Relaxed structures from a DFT study of these cases:
- RuO4 adsorbed on a full inhibitor layer of thiophene (bound by thiophene → C4H3S* + ½ H2; 3.9 per nm²) on bare TiN(100)
- RuO4 adsorbed on a full inhibitor layer of thiophene (bound by thiophene → C4H3S* + ½ H2; 3.9 per nm²), less one molecule per cell, on bare TiN(100)
- the reaction RuO4 → RuO3* + O* at a full inhibitor layer of thiophene (bound by thiophene → C4H3S* + ½ H2; 3.9 per nm²), less one molecule per cell, on bare TiN(100)

They can include metastable forms and reference structures, such as a clean host or a free molecule. Learned potentials proposed many of the starting structures, and made any amorphous part.

A slab (C24H18N80O4RuS6Ti80), relaxed in r2SCAN+rVV10 with the first 80 atoms held:
213
Lattice="13.3585 0 0 0 13.3585 0 0 0 25" pbc="T T F"
N 0 0 6
N 6.679 0 6
Ti 4.676 0.668 6
Ti 11.355 0.668 6
N 2.672 1.336 6
N 9.351 1.336 6
Ti 0.668 2.004 6
Ti 7.347 2.004 6
N 5.343 2.672 6
N 12.023 2.672 6
Ti 3.34 3.34 6
Ti 10.019 3.34 6
N 1.336 4.008 6
N 8.015 4.008 6
Ti 6.011 4.676 6
Ti 12.691 4.676 6
N 4.008 5.343 6
N 10.687 5.343 6
Ti 2.004 6.011 6
Ti 8.683 6.011 6
N 0 6.679 6
N 6.679 6.679 6
Ti 4.676 7.347 6
Ti 11.355 7.347 6
N 2.672 8.015 6
N 9.351 8.015 6
Ti 0.668 8.683 6
Ti 7.347 8.683 6
N 5.343 9.351 6
N 12.023 9.351 6
Ti 3.34 10.019 6
Ti 10.019 10.019 6
N 1.336 10.687 6
N 8.015 10.687 6
Ti 6.011 11.355 6
Ti 12.691 11.355 6
N 4.008 12.023 6
N 10.687 12.023 6
Ti 2.004 12.691 6
Ti 8.683 12.691 6
Ti 0 0 8.112
Ti 6.679 0 8.112
N 4.676 0.668 8.112
N 11.355 0.668 8.112
Ti 2.672 1.336 8.112
Ti 9.351 1.336 8.112
N 0.668 2.004 8.112
N 7.347 2.004 8.112
Ti 5.343 2.672 8.112
Ti 12.023 2.672 8.112
N 3.34 3.34 8.112
N 10.019 3.34 8.112
Ti 1.336 4.008 8.112
Ti 8.015 4.008 8.112
N 6.011 4.676 8.112
N 12.691 4.676 8.112
Ti 4.008 5.343 8.112
Ti 10.687 5.343 8.112
N 2.004 6.011 8.112
N 8.683 6.011 8.112
Ti 0 6.679 8.112
Ti 6.679 6.679 8.112
N 4.676 7.347 8.112
N 11.355 7.347 8.112
Ti 2.672 8.015 8.112
Ti 9.351 8.015 8.112
N 0.668 8.683 8.112
N 7.347 8.683 8.112
Ti 5.343 9.351 8.112
Ti 12.023 9.351 8.112
N 3.34 10.019 8.112
N 10.019 10.019 8.112
Ti 1.336 10.687 8.112
Ti 8.015 10.687 8.112
N 6.011 11.355 8.112
N 12.691 11.355 8.112
Ti 4.008 12.023 8.112
Ti 10.687 12.023 8.112
N 2.004 12.691 8.112
N 8.683 12.691 8.112
Ti 4.673 0.681 10.202
Ti 11.363 0.658 10.222
N 2.671 1.337 10.238
N 9.353 1.341 10.246
Ti 0.673 1.987 10.236
Ti 7.345 2.013 10.227
N 5.346 2.675 10.247
N 12.022 2.674 10.24
Ti 3.353 3.323 10.232
Ti 9.997 3.333 10.224
Ti 6.026 4.681 10.225
Ti 12.67 4.705 10.216
N 4.01 5.349 10.248
Ti 1.998 6.015 10.212
Ti 4.714 7.371 10.225
N 9.35 8.016 10.237
Ti 0.62 8.684 10.221
Ti 7.342 8.661 10.245
N 5.352 9.35 10.249
Ti 3.362 10.001 10.229
Ti 10.034 9.975 10.243
N 1.339 10.686 10.248
Ti 6.004 11.324 10.228
Ti 12.679 11.366 10.24
N 4.001 12.019 10.243
Ti 1.982 12.709 10.229
Ti 8.697 12.721 10.234
N -0.001 13.355 10.243
N 6.679 13.354 10.245
N 1.332 4.004 10.251
N 8.016 4.019 10.254
N 10.681 5.344 10.252
Ti 8.699 6.045 10.262
N 6.687 6.673 10.263
N 13.351 6.684 10.254
Ti 11.34 7.349 10.275
N 2.67 8.016 10.25
N 12.017 9.351 10.264
N 8.023 10.686 10.26
N 10.679 12.015 10.258
N 4.661 0.624 12.21
Ti 12.028 2.647 12.227
Ti 3.998 5.339 12.246
Ti 2.681 8.006 12.248
Ti 4.018 12.012 12.247
Ti 6.664 0.028 12.263
N 11.383 0.668 12.288
Ti 2.678 1.34 12.294
N 7.347 2.008 12.341
Ti 1.334 4.022 12.276
Ti 8.001 3.981 12.311
N 5.979 4.646 12.286
N 12.702 4.659 12.259
N 2.022 6.013 12.287
N 8.682 6 12.286
Ti 0.049 6.687 12.349
N 11.374 7.334 12.338
N 0.689 8.692 12.289
N 10.003 10.049 12.325
Ti 1.349 10.699 12.254
Ti 7.992 10.7 12.252
N 6.011 11.378 12.325
N 12.69 11.354 12.346
Ti 10.684 12.046 12.3
N 2.027 12.689 12.311
N 8.661 12.691 12.317
Ti 9.334 1.339 12.449
N 0.665 2.014 12.379
Ti 5.34 2.706 12.408
N 10.021 3.326 12.354
N 3.336 3.357 12.356
N 4.671 7.343 12.365
N 7.339 8.69 12.367
N 3.325 10.021 12.37
Ti 0.015 0.023 12.472
Ti 6.663 6.694 12.472
Ti 5.311 9.362 12.493
Ti 10.697 5.276 12.568
Ti 12.047 9.389 12.611
Ti 9.323 8.024 12.766
O 10.939 5.434 14.305
O 12.108 9.041 14.33
O 9.543 7.947 14.424
C 9.623 0.993 14.54
C 5.154 1.971 14.457
C 6.811 6.151 14.546
C 5.347 9.583 14.605
C 0.215 13.196 14.587
S 3.519 1.519 14.848
S 7.873 4.809 14.844
C 0.159 6.593 14.797
Ru 11.608 7.198 14.75
C 5.97 0.95 14.925
H 7.057 1.008 14.864
S 0.747 4.927 15.015
C 1.255 7.428 15.036
S 9.817 12.67 14.962
H 1.121 8.504 15.053
S 0.445 11.594 15.199
C 2.368 5.412 15.326
C 2.476 6.781 15.322
H 3.307 9.807 15.32
S 6.881 9.667 15.386
H 0.306 1.789 15.522
H 3.141 4.678 15.514
H 3.394 7.311 15.528
C 5.293 13.181 15.482
C 3.931 13.313 15.47
C 0.41 0.716 15.637
C 10.103 1.736 15.598
H 10.122 2.822 15.582
C 5.968 6.232 15.632
C 4.366 9.785 15.564
H 5.262 7.045 15.74
H 5.794 12.305 15.877
H 3.182 12.661 15.894
C 7.093 4.3 16.288
O 11.476 7.246 16.441
C 10.554 12.985 16.483
C 6.128 5.211 16.613
C 10.604 0.974 16.695
C 0.839 12.103 16.791
C 0.745 0.109 16.876
H 7.449 3.452 16.852
C 4.854 9.986 16.881
C 6.226 9.971 16.937
H 10.867 12.182 17.132
H 5.565 5.168 17.538
H 10.993 1.412 17.606
H 1.058 11.396 17.576
H 4.225 10.138 17.75
H 0.904 0.656 17.797
H 6.862 10.088 17.802

A slab (C24H18N80O4RuS6Ti80), relaxed in r2SCAN+rVV10 with the first 80 atoms held:
213
Lattice="13.3585 0 0 0 13.3585 0 0 0 25" pbc="T T F"
N 0 0 6
N 6.679 0 6
Ti 4.676 0.668 6
Ti 11.355 0.668 6
N 2.672 1.336 6
N 9.351 1.336 6
Ti 0.668 2.004 6
Ti 7.347 2.004 6
N 5.343 2.672 6
N 12.023 2.672 6
Ti 3.34 3.34 6
Ti 10.019 3.34 6
N 1.336 4.008 6
N 8.015 4.008 6
Ti 6.011 4.676 6
Ti 12.691 4.676 6
N 4.008 5.343 6
N 10.687 5.343 6
Ti 2.004 6.011 6
Ti 8.683 6.011 6
N 0 6.679 6
N 6.679 6.679 6
Ti 4.676 7.347 6
Ti 11.355 7.347 6
N 2.672 8.015 6
N 9.351 8.015 6
Ti 0.668 8.683 6
Ti 7.347 8.683 6
N 5.343 9.351 6
N 12.023 9.351 6
Ti 3.34 10.019 6
Ti 10.019 10.019 6
N 1.336 10.687 6
N 8.015 10.687 6
Ti 6.011 11.355 6
Ti 12.691 11.355 6
N 4.008 12.023 6
N 10.687 12.023 6
Ti 2.004 12.691 6
Ti 8.683 12.691 6
Ti 0 0 8.112
Ti 6.679 0 8.112
N 4.676 0.668 8.112
N 11.355 0.668 8.112
Ti 2.672 1.336 8.112
Ti 9.351 1.336 8.112
N 0.668 2.004 8.112
N 7.347 2.004 8.112
Ti 5.343 2.672 8.112
Ti 12.023 2.672 8.112
N 3.34 3.34 8.112
N 10.019 3.34 8.112
Ti 1.336 4.008 8.112
Ti 8.015 4.008 8.112
N 6.011 4.676 8.112
N 12.691 4.676 8.112
Ti 4.008 5.343 8.112
Ti 10.687 5.343 8.112
N 2.004 6.011 8.112
N 8.683 6.011 8.112
Ti 0 6.679 8.112
Ti 6.679 6.679 8.112
N 4.676 7.347 8.112
N 11.355 7.347 8.112
Ti 2.672 8.015 8.112
Ti 9.351 8.015 8.112
N 0.668 8.683 8.112
N 7.347 8.683 8.112
Ti 5.343 9.351 8.112
Ti 12.023 9.351 8.112
N 3.34 10.019 8.112
N 10.019 10.019 8.112
Ti 1.336 10.687 8.112
Ti 8.015 10.687 8.112
N 6.011 11.355 8.112
N 12.691 11.355 8.112
Ti 4.008 12.023 8.112
Ti 10.687 12.023 8.112
N 2.004 12.691 8.112
N 8.683 12.691 8.112
Ti 4.676 0.69 10.219
Ti 11.363 0.668 10.225
N 2.673 1.335 10.24
N 9.353 1.342 10.246
Ti 0.679 1.989 10.236
Ti 7.347 2.014 10.232
N 5.347 2.675 10.245
N 12.024 2.675 10.243
Ti 3.356 3.322 10.224
Ti 9.996 3.331 10.232
N 1.332 4.005 10.25
Ti 6.025 4.672 10.232
Ti 12.665 4.702 10.215
N 4.011 5.349 10.245
Ti 1.997 6.015 10.208
Ti 4.715 7.37 10.22
N 9.351 8.013 10.238
Ti 0.626 8.689 10.218
Ti 7.348 8.664 10.248
N 5.351 9.349 10.247
Ti 3.349 10.003 10.23
Ti 10.022 9.969 10.24
N 1.34 10.687 10.239
Ti 6.011 11.319 10.222
Ti 12.69 11.354 10.23
N 4.004 12.023 10.243
Ti 1.978 12.706 10.23
Ti 8.692 12.722 10.235
N 6.679 13.355 10.244
N 13.355 13.356 10.249
N 8.016 4.02 10.26
N 10.681 5.344 10.255
Ti 8.697 6.044 10.265
N 6.686 6.672 10.258
N 13.351 6.684 10.252
Ti 11.341 7.351 10.271
N 2.671 8.015 10.25
N 12.014 9.348 10.253
N 8.023 10.687 10.264
N 10.68 12.014 10.255
Ti 6.679 0.021 12.241
Ti 12.032 2.649 12.232
Ti 4.001 5.344 12.241
Ti 4.022 12.011 12.233
N 4.677 0.633 12.278
N 11.376 0.663 12.334
Ti 2.674 1.338 12.3
N 3.328 3.362 12.32
Ti 1.331 4.029 12.269
Ti 7.994 3.983 12.317
N 5.981 4.652 12.291
N 12.707 4.66 12.265
N 2.022 6.013 12.278
N 8.683 5.999 12.289
Ti 0.051 6.691 12.345
N 11.378 7.34 12.331
Ti 2.678 8.004 12.254
N 0.686 8.691 12.278
N 7.341 8.683 12.347
N 10.007 10.049 12.326
Ti 1.347 10.695 12.277
Ti 7.99 10.7 12.286
N 12.671 11.34 12.287
N 6.009 11.387 12.297
Ti 10.685 12.039 12.251
N 2.024 12.697 12.313
N 0.665 2.015 12.375
N 7.331 2.006 12.356
Ti 5.329 2.693 12.449
N 10.025 3.333 12.355
N 4.671 7.345 12.367
N 3.329 10.021 12.368
N 8.678 12.689 12.357
Ti 0.019 0.028 12.463
Ti 9.353 1.33 12.473
Ti 6.659 6.7 12.476
Ti 5.301 9.349 12.46
Ti 10.703 5.281 12.577
Ti 12.048 9.392 12.599
Ti 9.332 8.019 12.768
O 10.971 5.464 14.311
O 12.122 9.068 14.322
O 9.572 7.939 14.423
C 4.949 2.3 14.528
C 0.144 12.911 14.548
C 9.435 1.268 14.596
C 6.808 6.244 14.555
C 5.495 9.688 14.552
C 0.209 6.656 14.796
Ru 11.642 7.226 14.758
S 3.288 1.893 14.886
S 7.849 4.898 14.868
S 1.253 11.611 14.895
S 0.843 5.014 15.034
C 1.292 7.525 14.983
H 1.128 8.597 14.977
S 7.121 9.932 15.081
C 2.537 6.914 15.245
H 10.186 3.188 15.286
C 2.46 5.542 15.284
C 5.732 1.606 15.424
H 6.814 1.677 15.414
H 3.454 7.464 15.415
S 8.975 13.177 15.422
C 9.842 2.191 15.546
H 3.254 4.831 15.476
H 3.574 10.027 15.497
H 11.8 0.326 15.623
C 4.655 10.075 15.579
C 12.601 12.956 15.588
C 6.067 6.449 15.701
H 5.397 7.292 15.804
C 3.675 0.769 16.137
C 5.026 0.761 16.332
C 0.455 11.112 16.34
C 7.206 4.547 16.42
O 11.531 7.281 16.451
C 6.676 10.584 16.605
C 12.778 11.961 16.596
H 2.902 0.258 16.692
C 6.295 5.511 16.748
C 5.314 10.557 16.743
C 9.768 1.733 16.888
H 0.806 10.28 16.931
C 9.305 0.446 16.982
H 7.594 3.74 17.022
H 5.51 0.163 17.093
H 7.418 10.863 17.338
H 12.151 11.877 17.475
H 4.802 10.859 17.649
H 10.049 2.329 17.747
H 5.82 5.566 17.72
H 9.153 13.214 17.873

A slab (C24H18N80O4RuS6Ti80), relaxed in r2SCAN+rVV10 with the first 80 atoms held:
213
Lattice="13.3585 0 0 0 13.3585 0 0 0 25" pbc="T T F"
N 0 0 6
N 6.679 0 6
Ti 4.676 0.668 6
Ti 11.355 0.668 6
N 2.672 1.336 6
N 9.351 1.336 6
Ti 0.668 2.004 6
Ti 7.347 2.004 6
N 5.343 2.672 6
N 12.023 2.672 6
Ti 3.34 3.34 6
Ti 10.019 3.34 6
N 1.336 4.008 6
N 8.015 4.008 6
Ti 6.011 4.676 6
Ti 12.691 4.676 6
N 4.008 5.343 6
N 10.687 5.343 6
Ti 2.004 6.011 6
Ti 8.683 6.011 6
N 0 6.679 6
N 6.679 6.679 6
Ti 4.676 7.347 6
Ti 11.355 7.347 6
N 2.672 8.015 6
N 9.351 8.015 6
Ti 0.668 8.683 6
Ti 7.347 8.683 6
N 5.343 9.351 6
N 12.023 9.351 6
Ti 3.34 10.019 6
Ti 10.019 10.019 6
N 1.336 10.687 6
N 8.015 10.687 6
Ti 6.011 11.355 6
Ti 12.691 11.355 6
N 4.008 12.023 6
N 10.687 12.023 6
Ti 2.004 12.691 6
Ti 8.683 12.691 6
Ti 0 0 8.112
Ti 6.679 0 8.112
N 4.676 0.668 8.112
N 11.355 0.668 8.112
Ti 2.672 1.336 8.112
Ti 9.351 1.336 8.112
N 0.668 2.004 8.112
N 7.347 2.004 8.112
Ti 5.343 2.672 8.112
Ti 12.023 2.672 8.112
N 3.34 3.34 8.112
N 10.019 3.34 8.112
Ti 1.336 4.008 8.112
Ti 8.015 4.008 8.112
N 6.011 4.676 8.112
N 12.691 4.676 8.112
Ti 4.008 5.343 8.112
Ti 10.687 5.343 8.112
N 2.004 6.011 8.112
N 8.683 6.011 8.112
Ti 0 6.679 8.112
Ti 6.679 6.679 8.112
N 4.676 7.347 8.112
N 11.355 7.347 8.112
Ti 2.672 8.015 8.112
Ti 9.351 8.015 8.112
N 0.668 8.683 8.112
N 7.347 8.683 8.112
Ti 5.343 9.351 8.112
Ti 12.023 9.351 8.112
N 3.34 10.019 8.112
N 10.019 10.019 8.112
Ti 1.336 10.687 8.112
Ti 8.015 10.687 8.112
N 6.011 11.355 8.112
N 12.691 11.355 8.112
Ti 4.008 12.023 8.112
Ti 10.687 12.023 8.112
N 2.004 12.691 8.112
N 8.683 12.691 8.112
Ti 4.676 0.69 10.219
Ti 11.363 0.667 10.225
N 2.673 1.335 10.241
N 9.353 1.342 10.246
Ti 0.678 1.989 10.235
Ti 7.347 2.014 10.233
N 5.347 2.674 10.245
N 12.024 2.675 10.243
Ti 3.356 3.322 10.224
Ti 9.996 3.331 10.232
N 1.332 4.005 10.25
Ti 6.025 4.671 10.232
Ti 12.665 4.702 10.215
N 4.011 5.349 10.245
Ti 1.997 6.015 10.208
Ti 4.715 7.369 10.221
N 9.351 8.013 10.239
Ti 0.626 8.689 10.219
Ti 7.348 8.664 10.248
N 5.351 9.349 10.247
Ti 3.35 10.003 10.23
Ti 10.022 9.97 10.24
N 1.34 10.686 10.239
Ti 6.011 11.319 10.221
Ti 12.689 11.354 10.23
N 4.004 12.023 10.242
Ti 1.978 12.707 10.229
Ti 8.692 12.722 10.236
N 6.679 13.355 10.243
N 13.354 13.355 10.249
N 8.017 4.019 10.26
N 10.682 5.345 10.255
Ti 8.698 6.043 10.264
N 6.687 6.671 10.258
N 13.351 6.684 10.251
Ti 11.342 7.351 10.271
N 2.671 8.015 10.25
N 12.015 9.349 10.253
N 8.024 10.687 10.263
N 10.681 12.014 10.255
Ti 6.679 0.021 12.241
Ti 12.032 2.649 12.233
Ti 4.002 5.343 12.241
Ti 4.022 12.01 12.232
N 4.676 0.632 12.277
N 11.376 0.662 12.334
Ti 2.675 1.338 12.3
N 3.329 3.361 12.321
Ti 1.331 4.027 12.268
Ti 7.995 3.983 12.317
N 5.982 4.651 12.289
N 12.707 4.66 12.264
N 2.022 6.012 12.279
N 8.683 5.999 12.288
Ti 0.052 6.691 12.345
N 11.379 7.34 12.336
Ti 2.679 8.004 12.254
N 0.686 8.692 12.279
N 7.341 8.683 12.346
N 10.007 10.05 12.326
Ti 1.348 10.694 12.276
Ti 7.99 10.701 12.285
N 12.672 11.341 12.292
N 6.009 11.387 12.296
Ti 10.685 12.039 12.25
N 2.024 12.697 12.31
N 0.666 2.015 12.374
N 7.332 2.005 12.357
Ti 5.33 2.692 12.448
N 10.025 3.333 12.353
N 4.671 7.345 12.367
N 3.329 10.021 12.367
N 8.678 12.69 12.36
Ti 0.018 0.028 12.464
Ti 9.352 1.33 12.475
Ti 6.658 6.699 12.476
Ti 5.302 9.349 12.461
Ti 10.702 5.28 12.578
Ti 12.048 9.394 12.606
Ti 9.33 8.02 12.764
O 10.968 5.453 14.312
O 12.121 9.075 14.328
O 9.567 7.938 14.42
C 4.954 2.295 14.527
C 9.453 1.281 14.598
C 6.806 6.24 14.554
C 5.499 9.69 14.553
C 0.166 12.926 14.55
Ru 11.638 7.224 14.748
C 0.205 6.655 14.787
S 3.291 1.9 14.89
S 7.853 4.897 14.865
S 1.279 11.63 14.894
S 0.835 5.013 15.037
C 1.286 7.525 14.976
H 1.124 8.597 14.967
S 7.126 9.941 15.077
C 2.529 6.913 15.248
H 10.194 3.213 15.267
C 2.45 5.542 15.293
C 5.734 1.603 15.426
H 6.817 1.666 15.413
H 3.446 7.462 15.419
S 9.024 13.19 15.439
C 9.864 2.214 15.537
H 3.242 4.83 15.491
H 3.58 10.027 15.502
C 4.661 10.078 15.581
C 12.66 13.006 15.619
H 11.864 0.382 15.662
C 6.061 6.436 15.698
H 5.386 7.275 15.802
C 3.674 0.785 16.15
C 5.025 0.77 16.341
C 7.207 4.537 16.414
O 11.517 7.27 16.44
C 0.53 11.175 16.378
C 6.683 10.597 16.6
C 12.867 12.04 16.647
H 2.899 0.282 16.709
C 6.29 5.496 16.742
C 5.322 10.566 16.741
C 9.816 1.764 16.882
C 9.37 0.471 16.99
H 7.598 3.73 17.013
H 0.9 10.361 16.982
H 5.507 0.175 17.107
H 7.428 10.883 17.327
H 4.812 10.872 17.647
H 12.275 11.987 17.552
H 10.103 2.369 17.733
H 5.81 5.542 17.712
H 9.241 13.242 17.886

A slab (C24H18N80O4RuS6Ti80), relaxed in r2SCAN+rVV10 with the first 80 atoms held:
213
Lattice="13.3585 0 0 0 13.3585 0 0 0 25" pbc="T T F"
N 0 0 6
N 6.679 0 6
Ti 4.676 0.668 6
Ti 11.355 0.668 6
N 2.672 1.336 6
N 9.351 1.336 6
Ti 0.668 2.004 6
Ti 7.347 2.004 6
N 5.343 2.672 6
N 12.023 2.672 6
Ti 3.34 3.34 6
Ti 10.019 3.34 6
N 1.336 4.008 6
N 8.015 4.008 6
Ti 6.011 4.676 6
Ti 12.691 4.676 6
N 4.008 5.343 6
N 10.687 5.343 6
Ti 2.004 6.011 6
Ti 8.683 6.011 6
N 0 6.679 6
N 6.679 6.679 6
Ti 4.676 7.347 6
Ti 11.355 7.347 6
N 2.672 8.015 6
N 9.351 8.015 6
Ti 0.668 8.683 6
Ti 7.347 8.683 6
N 5.343 9.351 6
N 12.023 9.351 6
Ti 3.34 10.019 6
Ti 10.019 10.019 6
N 1.336 10.687 6
N 8.015 10.687 6
Ti 6.011 11.355 6
Ti 12.691 11.355 6
N 4.008 12.023 6
N 10.687 12.023 6
Ti 2.004 12.691 6
Ti 8.683 12.691 6
Ti 0 0 8.112
Ti 6.679 0 8.112
N 4.676 0.668 8.112
N 11.355 0.668 8.112
Ti 2.672 1.336 8.112
Ti 9.351 1.336 8.112
N 0.668 2.004 8.112
N 7.347 2.004 8.112
Ti 5.343 2.672 8.112
Ti 12.023 2.672 8.112
N 3.34 3.34 8.112
N 10.019 3.34 8.112
Ti 1.336 4.008 8.112
Ti 8.015 4.008 8.112
N 6.011 4.676 8.112
N 12.691 4.676 8.112
Ti 4.008 5.343 8.112
Ti 10.687 5.343 8.112
N 2.004 6.011 8.112
N 8.683 6.011 8.112
Ti 0 6.679 8.112
Ti 6.679 6.679 8.112
N 4.676 7.347 8.112
N 11.355 7.347 8.112
Ti 2.672 8.015 8.112
Ti 9.351 8.015 8.112
N 0.668 8.683 8.112
N 7.347 8.683 8.112
Ti 5.343 9.351 8.112
Ti 12.023 9.351 8.112
N 3.34 10.019 8.112
N 10.019 10.019 8.112
Ti 1.336 10.687 8.112
Ti 8.015 10.687 8.112
N 6.011 11.355 8.112
N 12.691 11.355 8.112
Ti 4.008 12.023 8.112
Ti 10.687 12.023 8.112
N 2.004 12.691 8.112
N 8.683 12.691 8.112
Ti 4.678 0.689 10.214
Ti 11.371 0.668 10.23
N 2.672 1.335 10.245
N 9.353 1.335 10.245
Ti 0.675 1.994 10.239
Ti 7.348 2.017 10.233
N 5.344 2.673 10.244
N 12.023 2.679 10.249
Ti 3.342 3.326 10.234
Ti 9.989 3.302 10.236
N 1.341 4.004 10.245
Ti 6.029 4.661 10.222
Ti 12.71 4.695 10.23
N 4.012 5.349 10.247
Ti 1.985 6.015 10.212
Ti 8.665 6.053 10.232
N 6.678 6.673 10.25
N 13.354 6.681 10.245
Ti 4.717 7.37 10.226
Ti 11.361 7.375 10.222
Ti 0.626 8.678 10.229
Ti 7.34 8.674 10.237
N 5.345 9.35 10.245
Ti 3.345 10.005 10.227
Ti 10.023 9.982 10.237
N 1.337 10.683 10.245
Ti 6.007 11.318 10.222
Ti 12.691 11.348 10.236
N 4.001 12.023 10.243
Ti 1.976 12.707 10.232
Ti 8.693 12.73 10.235
N 6.677 13.355 10.245
N 8.021 4.02 10.257
N 10.681 5.342 10.254
N 2.668 8.013 10.253
N 9.351 8.018 10.262
N 12.016 9.357 10.262
N 8.022 10.691 10.261
N 10.682 12.017 10.256
N 13.356 13.355 10.252
Ti 6.676 0.019 12.244
Ti 12.02 2.662 12.244
Ti 4.022 5.338 12.236
Ti 10.689 5.328 12.231
Ti 2.667 8 12.247
Ti 4.018 12.009 12.232
N 4.674 0.628 12.262
N 11.38 0.664 12.333
Ti 2.685 1.34 12.305
N 3.338 3.361 12.338
Ti 1.334 4.029 12.295
Ti 8.005 3.994 12.315
N 5.988 4.647 12.282
N 12.673 4.67 12.332
N 2.044 6.014 12.26
N 8.702 6.02 12.297
N 11.374 7.324 12.294
N 0.667 8.684 12.35
N 7.346 8.684 12.331
N 9.999 10.048 12.306
Ti 1.333 10.684 12.288
Ti 7.988 10.692 12.277
N 12.674 11.347 12.285
N 6.009 11.383 12.306
Ti 10.688 12.039 12.258
N 2.024 12.694 12.309
N 8.674 12.689 12.334
N 0.666 2.013 12.374
N 7.339 2.009 12.353
Ti 5.337 2.694 12.443
N 10.025 3.347 12.382
Ti 6.684 6.709 12.444
Ti 13.331 6.69 12.427
N 4.666 7.342 12.368
N 3.328 10.015 12.36
Ti 0.024 0.025 12.474
Ti 9.349 1.348 12.475
Ti 5.297 9.348 12.473
Ti 9.367 8.011 12.607
Ti 12.029 9.369 12.606
O 9.606 8.07 14.373
O 11.862 9.335 14.387
C 5.026 2.194 14.51
C 6.779 6.194 14.513
C 0.467 6.399 14.499
C 9.448 1.153 14.593
C 5.465 9.611 14.567
C 0.201 12.903 14.556
S 3.372 1.805 14.906
S 0.876 4.759 14.911
S 7.942 4.956 14.894
S 1.291 11.58 14.873
S 7.078 9.886 15.112
H 6.911 1.436 15.244
H 1.154 8.302 15.238
C 5.827 1.391 15.294
C 1.243 7.221 15.29
S 9.205 12.931 15.259
H 9.987 3.058 15.486
C 5.854 6.207 15.531
H 5.026 6.907 15.539
H 3.535 9.752 15.545
C 9.766 2.006 15.637
C 4.612 9.855 15.628
C 12.719 12.997 15.64
H 11.941 0.39 15.702
Ru 10.687 8.765 15.746
C 3.778 0.552 16.023
C 2.114 5.191 16.035
C 5.136 0.48 16.148
C 2.155 6.551 16.159
C 7.147 4.44 16.332
C 0.559 11.134 16.367
O 9.907 10.108 16.459
H 3.016 0.013 16.565
H 2.663 4.443 16.585
C 6.069 5.242 16.56
O 11.35 7.524 16.683
C 6.618 10.36 16.693
C 12.922 12.021 16.66
C 5.258 10.257 16.829
H 5.632 13.148 16.818
C 9.509 0.055 16.872
C 9.787 1.397 16.921
H 7.548 3.646 16.943
H 2.816 7.059 16.852
H 0.929 10.315 16.965
H 5.448 5.151 17.444
H 7.362 10.609 17.434
H 12.343 11.977 17.574
H 9.475 12.7 17.681
H 10.011 1.927 17.839
H 4.741 10.454 17.761
